Relaxed structures: Im-3 IrP3(100) on Fm-3m NaCl(100)

1 cell of IrP3(100) on 4 of NaCl(100), with [010] along [011]; the film is strained by −2.1% and −2.1% in the plane and +1.3% along its normal. The learned potential PET-MAD placed the film on the substrate, for up to three pairs of terminations. DFT then relaxed up to 6 Å on each side of the interface, with the rest of the substrate held and the rest of the film rigid, and the same atoms of each slab alone.

The interface (28 Cl, 24 Ir, 28 Na and 72 P atoms), relaxed in r2SCAN+rVV10:
152
Lattice="7.8509 0 0 0 7.8509 0 0 0 56" pbc="T T F"
Cl 1.966 1.96 6.702
Cl 5.891 1.96 6.702
Cl 1.966 5.886 6.702
Cl 5.891 5.886 6.702
Na 0.003 3.925 6.808
Na 3.929 3.925 6.808
Na 0.003 7.85 6.808
Na 3.929 7.85 6.808
Cl 0.003 -0.001 9.547
Cl 3.928 -0.001 9.547
Na 1.974 1.968 9.516
Na 5.899 1.968 9.516
Cl 0.003 3.925 9.547
Cl 3.928 3.925 9.547
Na 1.974 5.893 9.516
Na 5.899 5.893 9.516
Na 0 0 12.314
Na 3.926 0 12.314
Cl 1.963 1.963 12.314
Cl 5.888 1.963 12.314
Na 0 3.926 12.314
Na 3.926 3.926 12.314
Cl 1.963 5.888 12.314
Cl 5.888 5.888 12.314
Cl 0 0 15.09
Cl 3.926 0 15.09
Na 1.963 1.963 15.09
Na 5.888 1.963 15.09
Cl 0 3.926 15.09
Cl 3.926 3.926 15.09
Na 1.963 5.888 15.09
Na 5.888 5.888 15.09
Na 0 0 17.866
Na 3.926 0 17.866
Cl 1.963 1.963 17.866
Cl 5.888 1.963 17.866
Na 0 3.926 17.866
Na 3.926 3.926 17.866
Cl 1.963 5.888 17.866
Cl 5.888 5.888 17.866
Cl 3.931 0.001 20.619
Cl 7.842 0.001 20.619
Na 1.961 1.972 20.645
Cl 3.933 3.926 20.642
Cl 7.84 3.926 20.642
Na 1.961 5.881 20.645
Na 5.887 1.972 20.662
Na 5.887 5.881 20.662
Na 3.928 0.002 23.33
Na 7.843 0.002 23.33
Cl 1.96 1.979 23.4
Na 0.012 3.927 23.418
Na 3.908 3.927 23.418
Cl 1.96 5.874 23.398
Cl 5.885 1.964 23.487
Cl 5.885 5.891 23.487
P 0.87 7.843 26.253
P 3.043 7.843 26.253
P 5.882 2.845 26.805
P 5.882 4.99 26.803
P 0.951 3.917 27
P 2.962 3.918 27.001
Ir -0.001 1.893 27.653
Ir 3.914 1.893 27.653
Ir 0 5.942 27.653
Ir 3.914 5.942 27.652
P 1.957 1.114 28.59
P 1.957 6.721 28.59
P 4.804 7.843 28.569
P 6.961 7.843 28.569
P 4.72 2.809 29.651
P 7.043 2.809 29.651
P 4.722 5.026 29.651
P 7.044 5.025 29.65
P 1.957 1.139 30.812
P 1.957 6.695 30.811
P 4.787 7.842 30.865
P 6.978 7.843 30.866
Ir 3.92 1.954 31.711
Ir 7.845 1.956 31.71
Ir 3.92 5.879 31.71
Ir 7.843 5.878 31.709
P 5.879 2.765 32.634
P 0.86 3.92 32.586
P 3.052 3.916 32.583
P 5.886 5.068 32.631
P 0.802 1.105 33.741
P 3.131 1.082 33.741
P 3.113 6.728 33.74
P 0.788 6.751 33.742
P 5.877 2.767 34.851
P 0.86 3.917 34.9
P 3.054 3.915 34.901
P 5.888 5.074 34.851
Ir 3.918 1.953 35.772
Ir 7.846 1.954 35.773
Ir 3.92 5.881 35.773
Ir 7.845 5.88 35.773
P 4.785 7.845 36.649
P 6.978 7.841 36.646
P 1.961 1.143 36.694
P 1.954 6.69 36.697
P 4.713 2.826 37.805
P 7.038 2.803 37.802
P 4.728 5.03 37.804
P 7.056 5.008 37.804
P 1.962 1.149 38.914
P 1.952 6.692 38.914
P 4.785 7.843 38.962
P 6.979 7.841 38.964
Ir 3.92 1.954 39.836
Ir 7.845 1.956 39.836
Ir 3.92 5.879 39.835
Ir 7.843 5.878 39.835
P 0.86 3.92 40.712
P 3.052 3.916 40.709
P 5.879 2.765 40.76
P 5.886 5.068 40.757
P 0.802 1.105 41.867
P 3.131 1.082 41.867
P 3.113 6.728 41.865
P 0.788 6.751 41.868
P 5.877 2.767 42.977
P 0.86 3.917 43.025
P 3.054 3.915 43.027
P 5.888 5.074 42.976
Ir 3.918 1.953 43.898
Ir 7.846 1.954 43.898
Ir 3.92 5.881 43.899
Ir 7.845 5.88 43.899
P 4.789 7.843 44.737
P 6.978 7.843 44.736
P 1.956 1.141 44.804
P 1.959 6.696 44.804
P 4.714 2.815 45.948
P 7.046 2.812 45.948
P 4.715 5.021 45.949
P 7.05 5.019 45.949
P 1.956 1.103 47.015
P 1.956 6.727 47.01
P 4.806 7.841 47.029
P 6.955 7.84 47.031
Ir 3.913 1.9 47.916
Ir 7.848 1.898 47.918
Ir 3.912 5.932 47.918
Ir 7.849 5.93 47.918
P 0.944 3.915 48.51
P 2.967 3.917 48.509
P 5.88 2.856 48.724
P 5.88 4.98 48.731
P 0.826 7.839 49.355
P 3.076 7.845 49.353

The strained slab of Im-3 IrP3(100) alone (24 Ir and 72 P atoms), relaxed in r2SCAN+rVV10:
96
Lattice="7.8509 0 0 0 7.8509 0 0 0 38.4" pbc="T T F"
P 0.884 7.843 7.638
P 3.032 7.843 7.639
P 5.883 2.855 8.2
P 5.883 4.98 8.199
P 0.956 3.918 8.409
P 2.96 3.918 8.41
Ir 0.001 1.893 9.047
Ir 3.914 1.893 9.048
Ir 0.002 5.942 9.047
Ir 3.914 5.943 9.048
P 1.958 1.113 9.988
P 1.958 6.722 9.988
P 4.806 7.843 9.962
P 6.961 7.843 9.961
P 4.721 2.808 11.044
P 7.044 2.808 11.044
P 4.722 5.027 11.044
P 7.045 5.026 11.043
P 1.957 1.139 12.207
P 1.957 6.695 12.207
P 4.788 7.842 12.259
P 6.979 7.843 12.259
Ir 3.92 1.954 13.106
Ir 7.846 1.956 13.106
Ir 3.921 5.879 13.105
Ir 7.844 5.878 13.105
P 5.88 2.765 14.03
P 0.86 3.92 13.982
P 3.053 3.916 13.979
P 5.886 5.068 14.027
P 0.803 1.104 15.137
P 3.131 1.082 15.136
P 3.113 6.728 15.135
P 0.788 6.751 15.138
P 5.877 2.766 16.247
P 5.888 5.074 16.246
P 0.861 3.917 16.295
P 3.054 3.915 16.297
Ir 3.918 1.953 17.168
Ir 7.846 1.954 17.168
Ir 3.92 5.881 17.169
Ir 7.846 5.879 17.169
P 4.786 7.845 18.044
P 6.978 7.841 18.041
P 1.961 1.142 18.09
P 1.954 6.69 18.093
P 4.714 2.826 19.2
P 7.038 2.802 19.198
P 4.728 5.03 19.199
P 7.056 5.008 19.199
P 1.963 1.149 20.309
P 1.952 6.692 20.309
P 4.786 7.842 20.358
P 6.98 7.841 20.36
Ir 3.92 1.954 21.232
Ir 7.846 1.956 21.232
Ir 3.921 5.879 21.231
Ir 7.844 5.878 21.23
P 0.86 3.92 22.107
P 3.053 3.916 22.104
P 5.88 2.765 22.155
P 5.886 5.068 22.152
P 0.803 1.104 23.262
P 3.131 1.082 23.262
P 3.113 6.728 23.261
P 0.788 6.751 23.263
P 5.877 2.766 24.372
P 0.861 3.917 24.421
P 3.054 3.915 24.422
P 5.888 5.074 24.372
Ir 3.918 1.953 25.293
Ir 7.846 1.954 25.294
Ir 3.92 5.881 25.294
Ir 7.846 5.879 25.295
P 4.789 7.843 26.133
P 6.978 7.843 26.132
P 1.957 1.141 26.199
P 1.959 6.696 26.199
P 4.714 2.815 27.343
P 7.047 2.812 27.344
P 4.715 5.021 27.344
P 7.051 5.019 27.345
P 1.957 1.103 28.411
P 1.957 6.727 28.406
P 4.806 7.841 28.425
P 6.956 7.84 28.426
Ir 3.914 1.9 29.311
Ir 7.848 1.898 29.314
Ir 3.912 5.932 29.314
Ir 7.85 5.93 29.313
P 0.944 3.915 29.906
P 2.967 3.917 29.905
P 5.881 2.856 30.119
P 5.881 4.98 30.127
P 3.076 7.844 30.748
P 0.826 7.839 30.751
